Relaxed structures from a DFT study of Al on Si's site at the Lomer edge dislocation in Si (Fd-3m)

They can include metastable forms and reference structures, such as a clean host or a free molecule. Learned potentials proposed many of the starting structures, and made any amorphous part.

The defect in the dipole's cell (AlSi559, net moment 0.4 μB), relaxed in r2SCAN:
560
Lattice="19.118 -19.3038 -1.9265 19.1181 19.3038 1.9234 0 0 15.3992" pbc="T T T"
Si 19.202 -17.249 -0.002
Si 21.216 -15.866 -0.002
Si 17.396 -15.836 0.002
Si 15.895 -11.682 -0.002
Si 19.631 -11.738 -0.002
Si 23.471 -11.731 -0.003
Si 12.126 -11.559 -0.002
Si 25.448 -10.365 -0.003
Si 10.195 -10.293 0
Si 14.051 -10.294 -0.001
Si 17.784 -10.319 -0.002
Si 21.552 -10.343 -0.003
Si 8.27 -6.472 0
Si 12.111 -6.472 -0.001
Si 15.822 -6.308 -0.001
Si 19.529 -6.191 -0.002
Si 23.402 -6.16 -0.003
Si 27.359 -6.04 0.015
Si 31.268 -6.041 0.015
Si 10.191 -5.237 0
Si 6.488 -5.021 0
Si 13.895 -5.02 -0.001
Si 17.577 -4.812 -0.002
Si 21.395 -4.803 -0.003
Si 25.294 -4.734 -0.009
Si 33.333 -4.736 -0.009
Si 29.313 -4.6 0.023
Si 9 -1.242 0
Si 11.38 -1.242 0
Si 5.412 -0.763 0
Si 14.969 -0.762 -0.001
Si 1.545 -0.707 0
Si 18.839 -0.706 -0.001
Si 22.714 -0.664 -0.003
Si 35.913 -0.665 -0.005
Si 26.625 -0.533 -0.007
Si 32.006 -0.533 -0.008
Si 18.847 -18.593 1.923
Si 17.585 -14.483 1.925
Si 21.396 -14.495 1.923
Si 19.534 -13.104 1.924
Si 23.395 -13.134 1.922
Si 15.826 -12.995 1.923
Si 10.192 -9.013 1.924
Si 14.049 -9.01 1.923
Si 17.783 -8.982 1.923
Si 21.553 -8.951 1.922
Si 25.446 -8.94 1.929
Si 29.312 -8.925 1.924
Si 8.261 -7.747 1.925
Si 12.126 -7.746 1.925
Si 15.894 -7.621 1.924
Si 19.628 -7.559 1.923
Si 23.471 -7.566 1.921
Si 27.365 -7.491 1.925
Si 10.19 -3.991 1.925
Si 6.581 -3.72 1.925
Si 13.799 -3.719 1.924
Si 17.383 -3.455 1.923
Si 21.213 -3.432 1.921
Si 25.165 -3.34 1.918
Si 33.464 -3.342 1.919
Si 29.315 -3.133 1.926
Si 8.502 -2.476 1.925
Si 11.878 -2.475 1.925
Si 4.985 -2.096 1.925
Si 15.398 -2.094 1.924
Si 19.197 -2.05 1.923
Si 23.059 -2.018 1.921
Si 35.569 -2.019 1.92
Si 27.06 -1.893 1.912
Si 31.57 -1.894 1.911
Si 7.939 1.898 1.925
Si 12.444 1.898 1.925
Si 3.94 2.023 1.925
Si 16.445 2.023 1.925
Si 20.304 2.053 1.924
Si 24.094 2.104 1.929
Si 34.535 2.106 1.927
Si 27.63 2.471 1.917
Si 31.002 2.472 1.917
Si 10.191 3.115 1.925
Si 6.044 3.346 1.924
Si 14.34 3.344 1.925
Si 18.29 3.436 1.925
Si 22.115 3.465 1.929
Si 25.708 3.716 1.923
Si 32.924 3.717 1.921
Si 29.316 3.99 1.923
Si 8.258 7.488 1.924
Si 12.129 7.487 1.924
Si 16.034 7.571 1.924
Si 19.876 7.563 1.925
Si 23.611 7.62 1.924
Si 27.379 7.744 1.923
Si 10.193 8.932 1.923
Si 14.057 8.937 1.924
Si 17.953 8.958 1.924
Si 21.723 8.983 1.924
Si 25.457 9.009 1.924
Si 23.679 12.995 1.924
Si 16.106 13.141 1.924
Si 19.975 13.109 1.924
Si 18.111 14.498 1.923
Si 21.927 14.489 1.924
Si 19.199 -17.251 3.847
Si 21.214 -15.867 3.847
Si 17.39 -15.843 3.847
Si 15.894 -11.682 3.848
Si 19.631 -11.736 3.848
Si 23.467 -11.735 3.85
Si 12.126 -11.558 3.848
Si 10.195 -10.292 3.85
Si 14.051 -10.293 3.849
Si 17.783 -10.319 3.848
Si 21.553 -10.342 3.847
Si 8.27 -6.472 3.85
Si 12.111 -6.471 3.849
Si 15.823 -6.307 3.848
Si 19.53 -6.191 3.847
Si 23.399 -6.164 3.847
Si 27.353 -6.034 3.846
Si 31.274 -6.036 3.846
Si 10.191 -5.236 3.85
Si 13.896 -5.02 3.849
Si 17.578 -4.812 3.848
Si 21.397 -4.803 3.847
Si 25.291 -4.737 3.845
Si 33.336 -4.739 3.845
Si 8.999 -1.242 3.849
Si 11.381 -1.242 3.85
Si 5.409 -0.764 3.85
Si 14.971 -0.762 3.849
Si 1.54 -0.709 3.849
Si 18.844 -0.708 3.848
Si 22.722 -0.667 3.847
Si 35.904 -0.668 3.845
Si 26.666 -0.55 3.842
Si 31.964 -0.551 3.841
Si 7.543 0.548 3.849
Si 12.838 0.548 3.849
Si 3.602 0.67 3.849
Si 16.782 0.669 3.849
Si 20.661 0.71 3.848
Si 24.534 0.765 3.848
Si 34.097 0.766 3.846
Si 28.125 1.241 3.845
Si 30.508 1.241 3.845
Si 10.192 4.576 3.849
Si 6.17 4.744 3.849
Si 14.215 4.742 3.85
Si 18.108 4.807 3.85
Si 25.61 5.018 3.847
Si 33.017 5.02 3.845
Si 29.314 5.235 3.847
Si 8.231 6.04 3.849
Si 12.154 6.038 3.849
Si 16.108 6.168 3.849
Si 23.683 6.307 3.849
Si 27.394 6.471 3.848
Si 31.236 6.471 3.848
Si 17.953 10.349 3.849
Si 21.722 10.319 3.849
Si 25.454 10.293 3.848
Si 16.036 11.735 3.848
Si 19.878 11.741 3.849
Si 23.611 11.682 3.849
Si 22.117 15.845 3.849
Si 18.292 15.869 3.848
Si 20.308 17.252 3.848
Si 25.444 -10.372 3.851
Si 6.488 -5.021 3.85
Si 29.314 -4.564 3.855
Si 21.922 4.818 3.852
Si 19.973 6.197 3.851
Si 14.06 10.363 3.855
Si 12.141 11.812 3.851
Si 18.848 -18.593 5.773
Si 17.584 -14.483 5.77
Si 21.394 -14.498 5.772
Si 19.533 -13.105 5.771
Si 23.392 -13.138 5.772
Si 15.826 -12.995 5.773
Si 10.192 -9.012 5.774
Si 14.049 -9.009 5.774
Si 17.783 -8.982 5.773
Si 21.553 -8.952 5.773
Si 25.45 -8.933 5.773
Si 29.312 -8.924 5.772
Si 8.261 -7.746 5.775
Si 12.126 -7.746 5.775
Si 15.894 -7.62 5.774
Si 19.628 -7.559 5.772
Si 23.471 -7.566 5.773
Si 27.375 -7.479 5.772
Si 10.19 -3.991 5.775
Si 6.581 -3.72 5.775
Si 13.8 -3.719 5.774
Si 17.384 -3.456 5.772
Si 21.215 -3.433 5.772
Si 25.166 -3.341 5.772
Si 33.462 -3.344 5.772
Si 29.316 -3.114 5.772
Si 8.502 -2.476 5.774
Si 11.879 -2.475 5.775
Si 4.984 -2.096 5.775
Si 15.398 -2.094 5.774
Si 19.199 -2.05 5.774
Si 23.061 -2.019 5.773
Si 35.567 -2.02 5.771
Si 27.062 -1.893 5.773
Si 31.568 -1.893 5.772
Si 7.938 1.897 5.774
Si 12.445 1.897 5.774
Si 3.938 2.022 5.774
Si 16.447 2.022 5.774
Si 20.307 2.052 5.773
Si 24.106 2.095 5.773
Si 34.523 2.097 5.771
Si 27.628 2.472 5.772
Si 31.003 2.472 5.772
Si 10.191 3.113 5.774
Si 6.043 3.345 5.774
Si 14.341 3.343 5.774
Si 18.292 3.435 5.774
Si 22.122 3.458 5.775
Si 25.708 3.718 5.773
Si 32.924 3.719 5.771
Si 29.316 3.989 5.772
Si 8.257 7.485 5.775
Si 12.129 7.484 5.775
Si 16.037 7.567 5.777
Si 19.875 7.565 5.774
Si 23.612 7.62 5.774
Si 27.379 7.745 5.773
Si 10.193 8.929 5.774
Si 14.06 8.93 5.777
Si 17.953 8.958 5.774
Si 21.723 8.983 5.774
Si 25.457 9.009 5.773
Si 23.678 12.995 5.774
Si 16.109 13.137 5.773
Si 19.974 13.109 5.774
Si 18.11 14.498 5.773
Si 21.925 14.489 5.773
Si 19.202 -17.25 7.698
Si 21.215 -15.867 7.698
Si 17.396 -15.836 7.694
Si 15.894 -11.682 7.698
Si 19.63 -11.738 7.697
Si 23.467 -11.735 7.695
Si 12.126 -11.559 7.698
Si 25.444 -10.372 7.694
Si 10.195 -10.293 7.699
Si 14.051 -10.294 7.698
Si 17.783 -10.319 7.697
Si 21.552 -10.344 7.697
Si 8.27 -6.472 7.7
Si 12.111 -6.471 7.699
Si 15.823 -6.307 7.698
Si 19.53 -6.191 7.697
Si 23.399 -6.164 7.698
Si 27.353 -6.035 7.699
Si 31.274 -6.036 7.699
Si 10.191 -5.236 7.7
Si 6.488 -5.021 7.7
Si 13.896 -5.02 7.699
Si 17.578 -4.812 7.698
Si 21.397 -4.803 7.698
Si 25.291 -4.737 7.699
Si 33.336 -4.738 7.699
Si 29.314 -4.564 7.69
Si 8.999 -1.242 7.699
Si 11.381 -1.242 7.7
Si 5.41 -0.764 7.7
Si 14.971 -0.762 7.698
Si 1.54 -0.709 7.699
Si 18.845 -0.708 7.698
Si 22.722 -0.667 7.698
Si 35.904 -0.668 7.697
Si 26.666 -0.55 7.703
Si 31.964 -0.551 7.702
Si 7.543 0.548 7.699
Si 12.838 0.548 7.699
Si 3.602 0.67 7.699
Si 16.782 0.669 7.699
Si 20.661 0.71 7.699
Si 24.534 0.766 7.699
Si 34.097 0.767 7.697
Si 28.125 1.241 7.699
Si 30.508 1.241 7.699
Si 10.192 4.574 7.699
Si 6.169 4.742 7.699
Si 14.216 4.74 7.699
Si 18.111 4.804 7.699
Si 21.923 4.817 7.696
Si 25.61 5.018 7.698
Si 33.017 5.02 7.697
Si 29.314 5.234 7.697
Si 8.23 6.037 7.699
Si 12.154 6.036 7.699
Si 16.112 6.163 7.699
Si 19.974 6.196 7.698
Si 23.684 6.307 7.699
Si 27.394 6.47 7.697
Si 31.235 6.471 7.696
Si 17.953 10.348 7.699
Si 21.722 10.32 7.699
Si 25.454 10.293 7.698
Si 14.057 10.369 7.699
Si 16.036 11.735 7.699
Si 19.877 11.741 7.699
Si 23.611 11.682 7.699
Si 12.132 11.824 7.699
Si 22.116 15.845 7.698
Si 18.29 15.868 7.698
Si 20.306 17.252 7.698
Si 18.852 -18.593 9.623
Si 17.584 -14.485 9.622
Si 21.397 -14.495 9.622
Si 19.533 -13.105 9.622
Si 23.395 -13.134 9.622
Si 15.826 -12.995 9.623
Si 10.192 -9.013 9.624
Si 14.048 -9.01 9.623
Si 17.783 -8.982 9.622
Si 21.553 -8.952 9.622
Si 25.446 -8.94 9.616
Si 29.312 -8.925 9.621
Si 8.261 -7.747 9.624
Si 12.125 -7.746 9.624
Si 15.894 -7.621 9.623
Si 19.627 -7.56 9.622
Si 23.47 -7.566 9.623
Si 27.365 -7.491 9.62
Si 10.19 -3.991 9.624
Si 6.581 -3.72 9.625
Si 13.799 -3.719 9.623
Si 17.383 -3.455 9.622
Si 21.213 -3.432 9.623
Si 25.165 -3.34 9.625
Si 33.464 -3.342 9.626
Si 29.316 -3.133 9.618
Si 8.502 -2.476 9.624
Si 11.878 -2.475 9.625
Si 4.985 -2.096 9.625
Si 15.398 -2.094 9.624
Si 19.197 -2.05 9.624
Si 23.058 -2.018 9.624
Si 35.569 -2.019 9.623
Si 27.06 -1.893 9.633
Si 31.57 -1.894 9.632
Si 7.938 1.898 9.624
Si 12.444 1.897 9.624
Si 3.94 2.023 9.624
Si 16.445 2.022 9.624
Si 20.305 2.053 9.623
Si 24.095 2.104 9.618
Si 34.535 2.106 9.615
Si 27.63 2.471 9.627
Si 31.002 2.472 9.627
Si 10.191 3.113 9.624
Si 6.043 3.345 9.624
Si 14.34 3.344 9.625
Si 18.291 3.435 9.625
Si 22.115 3.464 9.621
Si 25.708 3.716 9.623
Si 32.924 3.718 9.621
Si 29.316 3.99 9.622
Si 8.257 7.485 9.623
Si 12.129 7.484 9.623
Si 16.038 7.566 9.622
Si 19.876 7.563 9.624
Si 23.612 7.62 9.623
Si 27.379 7.744 9.622
Si 10.193 8.929 9.624
Si 14.06 8.93 9.621
Si 17.954 8.957 9.624
Si 21.723 8.982 9.624
Si 25.457 9.009 9.623
Si 23.678 12.995 9.623
Si 16.109 13.137 9.624
Si 19.974 13.109 9.624
Si 18.11 14.498 9.624
Si 21.925 14.489 9.624
Si 19.203 -17.249 11.548
Si 21.216 -15.865 11.547
Si 17.393 -15.84 11.547
Si 15.895 -11.682 11.547
Si 19.631 -11.738 11.547
Si 23.471 -11.731 11.547
Si 12.126 -11.559 11.548
Si 25.448 -10.365 11.548
Si 10.195 -10.293 11.549
Si 14.051 -10.294 11.548
Si 17.784 -10.319 11.547
Si 21.553 -10.343 11.547
Si 8.27 -6.472 11.549
Si 12.111 -6.472 11.549
Si 15.822 -6.308 11.548
Si 19.529 -6.191 11.546
Si 23.402 -6.16 11.547
Si 27.359 -6.04 11.53
Si 31.268 -6.041 11.53
Si 10.191 -5.237 11.549
Si 6.488 -5.022 11.55
Si 13.896 -5.02 11.549
Si 17.577 -4.812 11.548
Si 21.395 -4.803 11.548
Si 29.314 -4.599 11.522
Si 8.999 -1.242 11.549
Si 11.38 -1.242 11.55
Si 5.412 -0.763 11.549
Si 14.969 -0.762 11.548
Si 1.545 -0.707 11.549
Si 18.839 -0.706 11.548
Si 22.714 -0.665 11.548
Si 35.913 -0.665 11.547
Si 7.544 0.548 11.549
Si 12.837 0.548 11.549
Si 3.605 0.67 11.549
Si 16.779 0.67 11.549
Si 20.656 0.71 11.549
Si 24.518 0.778 11.538
Si 34.113 0.779 11.535
Si 28.122 1.23 11.548
Si 30.511 1.23 11.548
Si 10.192 4.575 11.549
Si 6.17 4.744 11.549
Si 14.215 4.742 11.549
Si 18.108 4.807 11.549
Si 21.923 4.816 11.549
Si 25.609 5.017 11.548
Si 33.018 5.019 11.547
Si 29.314 5.234 11.547
Si 8.231 6.039 11.549
Si 12.154 6.038 11.549
Si 16.108 6.168 11.549
Si 19.974 6.196 11.549
Si 23.683 6.306 11.549
Si 27.394 6.469 11.547
Si 31.236 6.47 11.547
Si 17.953 10.348 11.549
Si 21.722 10.319 11.548
Si 25.454 10.293 11.548
Si 14.06 10.362 11.542
Si 16.036 11.735 11.55
Si 19.878 11.741 11.549
Si 23.611 11.681 11.548
Si 12.142 11.812 11.546
Si 22.117 15.845 11.548
Si 18.292 15.869 11.549
Si 20.308 17.252 11.548
Si 25.294 -4.734 11.553
Si 33.333 -4.736 11.554
Si 26.625 -0.533 11.552
Si 32.006 -0.533 11.551
Si 18.853 -18.592 13.473
Si 17.584 -14.485 13.472
Si 21.397 -14.495 13.472
Si 19.533 -13.105 13.472
Si 23.395 -13.133 13.472
Si 15.826 -12.995 13.472
Si 10.192 -9.013 13.473
Si 14.049 -9.01 13.473
Si 17.783 -8.982 13.472
Si 21.554 -8.951 13.472
Si 25.455 -8.927 13.472
Si 29.313 -8.919 13.472
Si 8.261 -7.747 13.474
Si 12.126 -7.746 13.474
Si 15.894 -7.621 13.473
Si 19.628 -7.559 13.472
Si 23.472 -7.564 13.472
Si 27.378 -7.472 13.472
Si 10.19 -3.992 13.474
Si 6.583 -3.721 13.475
Si 13.797 -3.72 13.473
Si 17.376 -3.456 13.472
Si 21.198 -3.431 13.472
Si 25.141 -3.32 13.471
Si 33.488 -3.322 13.472
Al 29.316 -3.066 13.472
Si 8.504 -2.476 13.474
Si 11.877 -2.475 13.475
Si 4.989 -2.096 13.474
Si 15.393 -2.094 13.473
Si 19.188 -2.049 13.473
Si 23.04 -2.023 13.472
Si 35.587 -2.024 13.471
Si 27.006 -1.861 13.472
Si 31.624 -1.862 13.472
Si 7.939 1.898 13.474
Si 12.444 1.898 13.474
Si 3.941 2.024 13.474
Si 16.444 2.023 13.474
Si 20.304 2.054 13.473
Si 24.098 2.099 13.473
Si 34.531 2.101 13.471
Si 27.631 2.469 13.472
Si 31.001 2.47 13.472
Si 10.191 3.115 13.474
Si 6.044 3.346 13.474
Si 14.34 3.344 13.474
Si 18.29 3.436 13.474
Si 22.118 3.461 13.474
Si 25.709 3.715 13.473
Si 32.923 3.716 13.471
Si 29.316 3.989 13.472
Si 8.258 7.488 13.474
Si 12.129 7.487 13.474
Si 16.034 7.571 13.474
Si 19.875 7.563 13.474
Si 23.611 7.62 13.473
Si 27.379 7.744 13.472
Si 10.193 8.932 13.474
Si 14.057 8.937 13.474
Si 17.953 8.958 13.474
Si 21.723 8.983 13.474
Si 25.456 9.009 13.473
Si 23.679 12.994 13.473
Si 16.106 13.141 13.474
Si 19.975 13.109 13.473
Si 18.111 14.498 13.474
Si 21.927 14.489 13.473
Si 7.544 0.548 15.399
Si 12.837 0.548 15.399
Si 3.605 0.671 15.399
Si 16.779 0.67 15.399
Si 20.656 0.71 15.399
Si 24.518 0.779 15.409
Si 34.113 0.78 15.407
Si 28.122 1.229 15.395
Si 30.511 1.229 15.396
Si 10.192 4.576 15.399
Si 6.171 4.744 15.399
Si 14.215 4.742 15.399
Si 18.108 4.807 15.399
Si 21.923 4.816 15.399
Si 25.609 5.017 15.397
Si 33.018 5.019 15.395
Si 29.314 5.234 15.396
Si 8.231 6.04 15.399
Si 12.154 6.039 15.399
Si 16.108 6.168 15.399
Si 19.974 6.196 15.399
Si 23.683 6.307 15.398
Si 27.394 6.47 15.397
Si 31.236 6.47 15.397
Si 17.952 10.349 15.399
Si 21.721 10.32 15.398
Si 25.454 10.293 15.398
Si 14.051 10.375 15.399
Si 16.034 11.737 15.399
Si 19.877 11.742 15.398
Si 23.611 11.681 15.398
Si 12.129 11.831 15.398
Si 22.124 15.845 15.398
Si 18.307 15.87 15.398
Si 20.317 17.253 15.398
